Relaxed structures: In0.125Al0.375Ga0.5P/GaAs0.375P0.625 on GaP(001)

Each layer is strained to the substrate's lattice, and an alloy is one quasirandom cell.

A superlattice of the two layers (Al8As11Ga36In4P37), relaxed in r2SCAN:
96
Lattice="7.6863 0 0 0 7.6863 0 0 0 33.465" pbc="T T T"
Ga 7.672 3.873 0.745
In 7.672 7.651 0.743
In 3.856 0 0.77
Al 3.854 3.844 0.78
P 1.911 3.853 2.134
P 5.771 3.853 2.157
P 1.912 7.685 2.31
P 5.773 7.685 2.341
Ga 1.909 1.961 3.569
Ga 5.774 1.963 3.586
Ga 1.916 5.734 3.583
Al 5.764 5.732 3.595
P 0.003 1.942 4.943
P 3.837 1.94 4.925
P 0.001 5.751 4.945
P 3.837 5.752 4.941
Ga 0.004 0.004 6.294
Al 3.84 0.006 6.291
Ga 0.003 3.845 6.3
Ga 3.838 3.84 6.291
P 1.922 3.848 7.636
P 5.762 3.844 7.633
P 1.921 0.006 7.672
P 5.764 0.002 7.67
Al 5.764 1.949 9.009
Ga 1.916 1.954 9.007
Al 1.919 5.744 9.013
Al 5.765 5.74 9.011
P 0 2.012 10.359
P 3.838 2.013 10.353
P 0.001 5.672 10.362
P 3.84 5.672 10.356
In 0.008 0.003 11.835
In 3.836 0.002 11.832
Ga 0.008 3.838 11.826
Al 3.835 3.841 11.817
P 1.924 3.841 13.219
P 5.761 3.84 13.19
P 1.923 0.002 13.415
P 5.763 0.002 13.391
Ga 5.76 1.968 14.636
Al 5.767 5.719 14.624
Ga 1.925 1.967 14.672
Ga 1.919 5.72 14.664
P 3.86 1.951 16.019
P 7.669 1.95 16.001
P 3.861 5.733 15.997
P 7.669 5.735 15.999
Ga 7.644 0 17.322
Ga 3.889 7.673 17.335
Ga 7.644 3.842 17.378
Ga 3.889 3.854 17.391
As 1.916 7.678 18.738
P 5.773 7.676 18.739
As 1.917 3.851 18.777
P 5.773 3.851 18.778
Ga 5.768 1.912 20.1
Ga 5.805 5.772 20.137
Ga 1.922 1.913 20.181
Ga 1.882 5.774 20.214
As 3.864 1.917 21.589
As 7.669 1.917 21.587
As 3.861 5.768 21.585
P 7.669 5.768 21.57
Ga 3.85 3.845 23.035
Ga 7.679 3.895 22.982
Ga 7.68 7.633 22.982
Ga 3.85 7.683 23.036
P 1.906 3.858 24.364
P 5.781 3.858 24.366
P 1.906 7.67 24.356
P 5.782 7.669 24.357
Ga 1.872 1.914 25.697
Ga 5.813 1.913 25.682
Ga 1.92 5.77 25.745
Ga 5.769 5.77 25.729
As 3.854 1.906 27.093
P 7.674 1.908 27.09
P 3.857 5.776 27.089
P 7.676 5.774 27.09
Ga 7.646 3.843 28.416
Ga 3.889 3.893 28.464
Ga 3.887 7.631 28.518
Ga 7.647 7.682 28.465
As 1.908 3.858 29.83
P 5.784 3.858 29.828
As 1.905 7.663 29.909
P 5.785 7.666 29.899
Ga 5.769 1.95 31.194
Ga 1.925 1.951 31.28
Ga 1.864 5.724 31.342
Ga 5.82 5.728 31.253
As 3.869 2.02 32.677
As 7.667 2.01 32.679
As 3.865 5.666 32.679
P 7.662 5.668 32.703
